Relaxed structures: KTaO3

The amount of Ti in KTaO3 was varied, by putting it in place of one Ta atom (5-fold site) in cells of 40 and 20 atoms. In each cell the atoms and the lattice relaxed.

KTaO3 (C2/m), relaxed in r2SCAN (VASP):
{"group": "C2/m", "cell": {"a": 9.613, "b": 8.47, "c": 7.811, "beta": 94.92}, "sites": [["K", "4g", 0, 0.2476, 0], ["K", "4i", 0.1592, 0.5, 0.7276], ["O", "4i", 0.1235, 0, 0.4457], ["O", "4i", 0.1683, 0.5, 0.0697], ["O", "8j", 0.1129, 0.3411, 0.3916], ["O", "8j", 0.1201, 0.1701, 0.7214], ["Ta", "4h", 0, 0.1898, 0.5], ["Ta", "4i", 0.2403, 0.5, 0.2922]]}

Ti substituting for Ta (5-fold site) in KTaO3 (C2/m), 12.5% Ti, spin-polarized, relaxed in r2SCAN (VASP):
40
Lattice="0 8.4329 0 -9.6137 0 -0.0024 4.1558 -4.2165 7.7862" pbc="T T T"
O -3.242 0 0.544
O -8.012 4.216 0.521
K -6.543 0 2.128
K -1.694 4.216 2.125
O -1.377 1.465 2.164
O -6.126 2.786 2.186
O -6.126 5.647 2.186
O -1.377 6.968 2.164
Ta -2.647 0 2.26
Ta -7.492 4.216 2.257
O 0.829 2.88 3.018
O 0.829 5.553 3.018
O -3.995 -1.3 3.094
O -3.995 1.3 3.094
O 0.837 0 3.356
O -3.915 4.216 3.468
Ta -0.282 -1.582 3.905
Ta -0.282 1.582 3.905
Ta -5.136 2.613 3.918
Ta -5.136 5.82 3.918
O -1.544 0 4.31
O -6.363 4.216 4.346
O -6.276 -1.29 4.737
O -6.276 1.289 4.737
O -1.48 2.867 4.745
O -1.48 5.566 4.745
Ta -2.742 4.216 5.513
O -4.127 -2.788 5.623
O 0.722 -1.439 5.578
Ti 2.02 0 5.59
O 0.722 1.439 5.578
O -4.127 2.788 5.623
K -3.725 0 5.678
K 1.028 4.216 5.673
O 2.537 0 7.234
O -2.198 4.216 7.242
K -0.634 -2.057 7.766
K 4.116 -2.112 7.769
K -0.634 2.057 7.766
K 4.116 2.112 7.769

Ti substituting for Ta (5-fold site) in KTaO3 (C2/m), 12.5% Ti, spin-polarized, relaxed in PBEsol (VASP):
40
Lattice="0 8.4204 0 -9.5873 0 -0.0009 4.1432 -4.2102 7.7535" pbc="T T T"
O -3.237 0 0.53
O -7.989 4.21 0.507
K -6.522 0 2.137
O -1.369 1.466 2.145
K -1.706 4.21 2.129
O -1.369 6.954 2.145
O -6.102 2.777 2.165
Ta -7.458 4.21 2.245
O -6.102 5.643 2.165
Ta -2.643 0 2.252
O 0.834 2.879 3.009
O 0.834 5.542 3.009
O -3.978 -1.299 3.083
O -3.978 1.299 3.083
O 0.835 0 3.326
O -3.899 4.21 3.475
Ta -0.282 -1.575 3.883
Ta -0.282 1.575 3.883
Ta -5.132 2.604 3.912
Ta -5.132 5.817 3.912
O -1.547 0 4.289
O -6.353 4.21 4.32
O -6.27 -1.301 4.725
O -6.27 1.301 4.725
O -1.478 2.865 4.722
O -1.478 5.555 4.722
Ta -2.745 4.21 5.49
O -4.119 -2.778 5.617
O 0.714 -1.429 5.562
K -3.717 0 5.641
Ti 2.023 0 5.571
O 0.714 1.429 5.562
O -4.119 2.778 5.617
K 1.032 4.21 5.634
O 2.539 0 7.213
O -2.194 4.21 7.223
K -0.637 -2.077 7.728
K 4.104 -2.09 7.738
K -0.637 2.077 7.728
K 4.104 2.09 7.738

Ti substituting for Ta (5-fold site) in KTaO3 (C2/m), 25% Ti, spin-polarized, relaxed in r2SCAN (VASP):
20
Lattice="4.8248 -4.185 0.0041 4.8248 4.185 0.0041 -0.6489 0 7.7875" pbc="T T T"
O 6.427 0 0.536
K 3.084 0 2.14
O 3.461 -2.734 2.189
O 3.461 2.734 2.189
Ta 6.992 0 2.258
O 5.648 -1.298 3.068
O 5.648 1.298 3.068
O 0.827 0 3.347
Ta 4.549 -2.608 3.919
Ta 4.549 2.608 3.919
O 8.101 0 4.359
O 3.36 -1.256 4.743
O 3.36 1.256 4.743
O 5.544 -2.757 5.591
Ti 2.038 0 5.61
O 5.544 2.757 5.591
K 5.894 0 5.696
O 2.561 0 7.25
K 4.155 -2.119 7.764
K 4.155 2.119 7.764

Ti substituting for Ta (5-fold site) in KTaO3 (C2/m), 25% Ti, spin-polarized, relaxed in PBEsol (VASP):
20
Lattice="4.8006 -4.1874 0.0059 4.8006 4.1874 0.0059 -0.6426 0 7.7507" pbc="T T T"
O 6.391 0 0.52
K 3.065 0 2.145
O 3.449 -2.731 2.166
Ta 6.964 0 2.245
O 3.449 2.731 2.166
O 5.624 -1.29 3.06
O 5.624 1.29 3.06
O 0.828 0 3.34
Ta 4.513 -2.609 3.918
Ta 4.513 2.609 3.918
O 8.048 0 4.33
O 3.339 -1.287 4.729
O 3.339 1.287 4.729
O 5.522 -2.766 5.581
Ti 2.047 0 5.574
O 5.522 2.766 5.581
K 5.859 0 5.654
O 2.574 0 7.213
K 4.137 -2.101 7.722
K 4.137 2.101 7.722
